Computed properties of Sc2CuAl3 (P-6m2)

This crystal was built from Y2CuAl3 (P3m1; itself a constructed crystal) by replacing Y by Sc.

Structure relaxed by PBEsol in a DFT program. Relaxed separately: the hybrid HSE06.

Computing times, on virtual CPUs of a shared Intel Xeon server
Method | k-points | One run
PBEsol | 10×10×5 | 22 s on 1 CPU
HSE06 | 8×8×4 | 1.7 min on 2 CPUs
One run is the wall time to compute the 6-atom cell from scratch, at fixed geometry with those k-points, plus any analysis of its bands, orbitals and charges, which differs between methods.

The plasma energy is the unscreened one, from the bands' slopes on the Fermi surface, which was sampled on a fine grid of its own, and not on the k-mesh. It is not the plasmon's energy, which is shifted by transitions between bands. Among metals that have been measured, Drude fits to optical data mostly come within 10% of such values for simple and noble metals. They are up to about 40% lower for transition metals and their compounds, and lower still for strongly correlated ones. The mean over directions is a root mean square. The product ρλ of resistivity and mean free path follows from the Fermi surface alone, which was sampled on a fine grid of its own, and not on the k-mesh. It assumes one mean free path λ for all electrons, and gives neither ρ nor λ by itself. The smaller it is, the less resistivity a thin film's or wire's surfaces add. As a guide to real films it is rough: among metals that have been measured, fits to resistivity against thickness match it for some, and are larger for most, at times tenfold. The mean over directions is a harmonic one. HSE06 tends to make a metal's bands too wide and its moments too large, so a GGA is often nearer to measurement.

The crystal is hexagonal (P-6m2). Its primitive cell in POSCAR format:
Sc2CuAl3
1.0
4.3847 0 0
-2.1924 3.7973 0
0 0 6.193
Al Cu Sc
3 1 2
Direct
0.3333 0.6667 0.7358
0.6667 0.3333 0.2358
0.6667 0.3333 0.7358
0.3333 0.6667 0.2358
0 0 0.9934
0 0 0.4781

Property | Method and value
Formation energy (eV/atom) | PBEsol gives −0.436, HSE06 gives −0.461
Volume per atom (Å³) | PBEsol gives 17.19, HSE06 gives 17.78
Drude plasma energy (mean over directions), in eV | PBEsol gives 4.12
Resistivity times mean free path, ρλ (mean over directions), in 10⁻¹⁶ Ω m² | PBEsol gives 13.3

It has no band gap in PBEsol. It has none in HSE06 either.

At 0 K, PBEsol finds it unstable, with imaginary vibration at the zone centre (down to 36i cm⁻¹).